Relaxed structures from a DFT study of SiCl3I adsorbed on Si-terminated NbSi2(10-12)

They can include metastable forms and reference structures, such as a clean host or a free molecule. Learned potentials proposed many of the starting structures, and made any amorphous part.

A slab (Cl3INb27Si61), relaxed in rev-vdW-DF2 with the first 45 atoms held:
92
Lattice="14.3393 0 0 -4.658 10.7008 0 0 0 27.5" pbc="T T F"
Si 10.837 1.617 6
Si 6.56 2.243 6.037
Si -0.275 5.184 6
Si 9.787 5.81 6.037
Si 2.952 8.751 6
Si -1.325 9.377 6.037
Si 13.782 0.504 6.487
Si 2.67 4.071 6.487
Si 5.897 7.638 6.487
Nb 8.364 0.541 6.881
Si 4.105 1.081 6.863
Nb 11.592 4.108 6.881
Si 7.332 4.648 6.863
Nb 0.479 7.674 6.881
Si 10.559 8.215 6.863
Nb 0.284 2.986 7.313
Nb 3.511 6.553 7.313
Nb 6.738 10.12 7.313
Nb 1.702 0.082 7.744
Nb 4.929 3.648 7.744
Nb 8.156 7.215 7.744
Si 9.119 3.031 7.763
Si -1.993 6.598 7.763
Si 1.234 10.165 7.763
Si 12.238 1.901 8.138
Si 1.126 5.468 8.138
Si 4.353 9.035 8.138
Si 6.803 2.023 8.588
Si 2.526 2.649 8.626
Si 10.03 5.59 8.588
Si 5.753 6.216 8.626
Si -1.082 9.157 8.588
Si 8.981 9.783 8.626
Si 9.748 0.911 9.076
Si -1.364 4.478 9.076
Si 1.863 8.045 9.076
Nb 4.331 0.947 9.47
Si 0.071 1.487 9.451
Nb 7.558 4.514 9.47
Si 3.298 5.054 9.451
Nb 10.785 8.081 9.47
Si 6.525 8.621 9.451
Nb 10.589 3.393 9.901
Nb -0.523 6.96 9.901
Nb 2.704 10.526 9.901
Nb 12.007 0.498 10.314
Si 5.083 3.424 10.32
Nb 0.893 4.063 10.315
Si 8.312 6.993 10.32
Nb 4.121 7.627 10.309
Si -2.798 10.572 10.317
Si 8.22 2.305 10.708
Si 11.449 5.866 10.745
Si 0.338 9.44 10.706
Si 12.834 3.083 11.168
Si 1.724 6.635 11.18
Si 9.183 9.57 11.248
Si 4.954 10.2 11.181
Si 2.733 2.438 11.255
Si 5.958 6.001 11.25
Si 5.706 1.33 11.712
Si 8.958 4.9 11.712
Si -2.161 8.488 11.666
Nb 0.319 1.383 12.028
Nb 3.54 4.953 12.037
Nb 6.768 8.515 12.036
Si 10.47 1.885 12.211
Si -0.652 5.474 12.243
Si 2.579 9.033 12.209
Nb 3.359 0.213 12.405
Nb 6.587 3.776 12.399
Nb 9.81 7.356 12.411
Nb 7.965 0.873 12.858
Nb 11.213 4.445 12.948
Si 4.392 7.346 12.946
Nb 0.087 8.03 12.865
Si 12.278 0.19 12.954
Si 1.159 3.802 12.951
Si 4.2 2.638 13.214
Si 7.435 6.203 13.205
Si -3.682 9.778 13.203
Si 12.841 2.547 13.521
Si 8.884 3.259 13.545
Si 1.71 6.183 13.578
Si -2.193 6.969 13.567
Si 4.898 9.705 13.574
Si 1.032 10.431 13.606
I 11.233 5.034 15.971
Cl 10.371 1.439 16.453
Cl -0.784 2.294 16.936
Si 11.611 2.88 17.193
Cl 11.253 3.189 19.18

A slab (Cl3INb27Si61), relaxed in rev-vdW-DF2 with the first 45 atoms held:
92
Lattice="14.3393 0 0 -4.658 10.7008 0 0 0 27.5" pbc="T T F"
Si 10.837 1.617 6
Si 6.56 2.243 6.037
Si -0.275 5.184 6
Si 9.787 5.81 6.037
Si 2.952 8.751 6
Si -1.325 9.377 6.037
Si 13.782 0.504 6.487
Si 2.67 4.071 6.487
Si 5.897 7.638 6.487
Nb 8.364 0.541 6.881
Si 4.105 1.081 6.863
Nb 11.592 4.108 6.881
Si 7.332 4.648 6.863
Nb 0.479 7.674 6.881
Si 10.559 8.215 6.863
Nb 0.284 2.986 7.313
Nb 3.511 6.553 7.313
Nb 6.738 10.12 7.313
Nb 1.702 0.082 7.744
Nb 4.929 3.648 7.744
Nb 8.156 7.215 7.744
Si 9.119 3.031 7.763
Si -1.993 6.598 7.763
Si 1.234 10.165 7.763
Si 12.238 1.901 8.138
Si 1.126 5.468 8.138
Si 4.353 9.035 8.138
Si 6.803 2.023 8.588
Si 2.526 2.649 8.626
Si 10.03 5.59 8.588
Si 5.753 6.216 8.626
Si -1.082 9.157 8.588
Si 8.981 9.783 8.626
Si 9.748 0.911 9.076
Si -1.364 4.478 9.076
Si 1.863 8.045 9.076
Nb 4.331 0.947 9.47
Si 0.071 1.487 9.451
Nb 7.558 4.514 9.47
Si 3.298 5.054 9.451
Nb 10.785 8.081 9.47
Si 6.525 8.621 9.451
Nb 10.589 3.393 9.901
Nb -0.523 6.96 9.901
Nb 2.704 10.526 9.901
Nb 12.006 0.495 10.309
Si 5.088 3.434 10.318
Nb 0.895 4.066 10.315
Si 8.308 6.99 10.317
Nb 4.119 7.63 10.31
Si -2.8 10.562 10.317
Si 8.222 2.305 10.707
Si 11.446 5.867 10.707
Si 0.339 9.438 10.741
Si 12.838 3.067 11.182
Si 1.721 6.647 11.17
Si 9.182 9.57 11.246
Si 4.952 10.2 11.175
Si 2.727 2.438 11.252
Si 5.959 6.003 11.254
Si 5.719 1.347 11.677
Si 8.932 4.896 11.713
Si -2.156 8.47 11.712
Nb 0.313 1.383 12.036
Nb 3.543 4.95 12.029
Nb 6.767 8.52 12.038
Si 10.464 1.896 12.211
Si -0.636 5.456 12.218
Si 2.583 9.035 12.232
Nb 3.358 0.222 12.4
Nb 6.587 3.778 12.407
Nb 9.806 7.345 12.393
Si 12.278 0.219 12.946
Nb 7.967 0.891 12.862
Nb 11.19 4.436 12.861
Si 4.397 7.369 12.939
Si 1.167 3.765 12.957
Nb 0.098 8.022 12.95
Si 4.209 2.638 13.204
Si 7.425 6.203 13.214
Si -3.686 9.776 13.199
Si 1.742 6.134 13.532
Si -2.255 6.809 13.532
Si 12.793 2.58 13.577
Si 8.916 3.293 13.604
Si 4.947 9.763 13.572
Si 1.033 10.5 13.573
I -0.473 8.079 15.924
Cl 3.204 8.001 16.547
Cl 6.344 0.175 17.304
Si 1.503 8.841 17.319
Cl 1.224 8.192 19.24

A slab (Cl3INb27Si61), relaxed in rev-vdW-DF2 with the first 45 atoms held:
92
Lattice="14.3393 0 0 -4.658 10.7008 0 0 0 27.5" pbc="T T F"
Si 10.837 1.617 6
Si 6.56 2.243 6.037
Si -0.275 5.184 6
Si 9.787 5.81 6.037
Si 2.952 8.751 6
Si -1.325 9.377 6.037
Si 13.782 0.504 6.487
Si 2.67 4.071 6.487
Si 5.897 7.638 6.487
Nb 8.364 0.541 6.881
Si 4.105 1.081 6.863
Nb 11.592 4.108 6.881
Si 7.332 4.648 6.863
Nb 0.479 7.674 6.881
Si 10.559 8.215 6.863
Nb 0.284 2.986 7.313
Nb 3.511 6.553 7.313
Nb 6.738 10.12 7.313
Nb 1.702 0.082 7.744
Nb 4.929 3.648 7.744
Nb 8.156 7.215 7.744
Si 9.119 3.031 7.763
Si -1.993 6.598 7.763
Si 1.234 10.165 7.763
Si 12.238 1.901 8.138
Si 1.126 5.468 8.138
Si 4.353 9.035 8.138
Si 6.803 2.023 8.588
Si 2.526 2.649 8.626
Si 10.03 5.59 8.588
Si 5.753 6.216 8.626
Si -1.082 9.157 8.588
Si 8.981 9.783 8.626
Si 9.748 0.911 9.076
Si -1.364 4.478 9.076
Si 1.863 8.045 9.076
Nb 4.331 0.947 9.47
Si 0.071 1.487 9.451
Nb 7.558 4.514 9.47
Si 3.298 5.054 9.451
Nb 10.785 8.081 9.47
Si 6.525 8.621 9.451
Nb 10.589 3.393 9.901
Nb -0.523 6.96 9.901
Nb 2.704 10.526 9.901
Nb 12.008 0.5 10.317
Si 5.08 3.423 10.316
Nb 0.892 4.064 10.312
Si 8.312 6.996 10.318
Nb 4.121 7.629 10.31
Si -2.795 10.566 10.317
Si 8.218 2.301 10.708
Si 11.452 5.872 10.743
Si 0.337 9.44 10.706
Si 12.835 3.078 11.155
Si 5.955 6.004 11.247
Si 1.725 6.633 11.172
Si 4.953 10.2 11.183
Si 2.731 2.436 11.254
Si 9.182 9.57 11.251
Si 5.705 1.329 11.713
Si 8.959 4.904 11.704
Si -2.167 8.477 11.682
Nb 0.319 1.381 12.027
Nb 3.54 4.952 12.039
Nb 6.768 8.516 12.037
Si 10.474 1.887 12.222
Si -0.645 5.473 12.236
Si 2.579 9.03 12.212
Nb 3.36 0.21 12.406
Nb 6.577 3.779 12.391
Nb 9.813 7.352 12.404
Nb 7.963 0.869 12.861
Si 1.165 3.806 12.946
Nb 11.213 4.45 12.949
Si 4.394 7.352 12.946
Nb 0.082 8.027 12.859
Si 12.282 0.195 12.96
Si 4.196 2.635 13.214
Si 7.433 6.205 13.2
Si -3.677 9.773 13.204
Si 12.866 2.568 13.507
Si 8.852 3.251 13.521
Si 1.728 6.204 13.569
Si -2.195 6.932 13.584
Si 4.905 9.712 13.578
Si 1.031 10.428 13.605
I 10.716 4.383 15.939
Cl -0.399 2.735 16.812
Cl -0.352 6.058 16.779
Si -1.472 4.423 17.265
Cl -1.926 4.424 19.26

A slab (Cl3INb27Si61), relaxed in rev-vdW-DF2 with the first 45 atoms held:
92
Lattice="14.3393 0 0 -4.658 10.7008 0 0 0 27.5" pbc="T T F"
Si 10.837 1.617 6
Si 6.56 2.243 6.037
Si -0.275 5.184 6
Si 9.787 5.81 6.037
Si 2.952 8.751 6
Si -1.325 9.377 6.037
Si 13.782 0.504 6.487
Si 2.67 4.071 6.487
Si 5.897 7.638 6.487
Nb 8.364 0.541 6.881
Si 4.105 1.081 6.863
Nb 11.592 4.108 6.881
Si 7.332 4.648 6.863
Nb 0.479 7.674 6.881
Si 10.559 8.215 6.863
Nb 0.284 2.986 7.313
Nb 3.511 6.553 7.313
Nb 6.738 10.12 7.313
Nb 1.702 0.082 7.744
Nb 4.929 3.648 7.744
Nb 8.156 7.215 7.744
Si 9.119 3.031 7.763
Si -1.993 6.598 7.763
Si 1.234 10.165 7.763
Si 12.238 1.901 8.138
Si 1.126 5.468 8.138
Si 4.353 9.035 8.138
Si 6.803 2.023 8.588
Si 2.526 2.649 8.626
Si 10.03 5.59 8.588
Si 5.753 6.216 8.626
Si -1.082 9.157 8.588
Si 8.981 9.783 8.626
Si 9.748 0.911 9.076
Si -1.364 4.478 9.076
Si 1.863 8.045 9.076
Nb 4.331 0.947 9.47
Si 0.071 1.487 9.451
Nb 7.558 4.514 9.47
Si 3.298 5.054 9.451
Nb 10.785 8.081 9.47
Si 6.525 8.621 9.451
Nb 10.589 3.393 9.901
Nb -0.523 6.96 9.901
Nb 2.704 10.526 9.901
Nb 12 0.497 10.306
Si 5.081 3.42 10.325
Nb 0.894 4.06 10.308
Si 8.31 6.986 10.325
Nb 4.121 7.625 10.31
Si -2.783 10.559 10.342
Si 8.22 2.304 10.709
Si 11.448 5.871 10.711
Si 0.326 9.44 10.721
Si 12.83 3.074 11.181
Si 1.721 6.634 11.183
Si 9.157 9.543 11.198
Si 4.953 10.204 11.178
Si 2.722 2.416 11.254
Si 5.953 5.994 11.257
Si 5.699 1.318 11.718
Si 8.937 4.89 11.708
Si -2.186 8.463 11.733
Nb 0.292 1.379 12.024
Nb 3.534 4.949 12.035
Nb 6.761 8.515 12.035
Si 10.464 1.897 12.21
Si -0.652 5.462 12.208
Si 2.597 9.013 12.193
Nb 6.588 3.767 12.411
Nb 9.808 7.334 12.416
Nb 3.344 0.205 12.484
Si 12.277 0.22 12.94
Nb 7.972 0.885 12.861
Si 1.145 3.769 12.944
Nb 11.193 4.451 12.866
Si 4.391 7.356 12.949
Nb 0.083 8.009 12.868
Si 4.214 2.673 13.19
Si 7.433 6.203 13.209
Si -3.808 9.783 13.169
Si 12.796 2.59 13.576
Si 8.925 3.294 13.602
Si 1.676 6.131 13.576
Si -2.184 6.839 13.606
Si 4.936 9.738 13.572
Si 1.099 10.386 13.575
I -1.555 10.361 15.73
Cl 13.93 0.678 16.542
Cl 1.883 3.098 16.469
Si 1.532 1.149 16.983
Cl 1.85 0.905 18.986
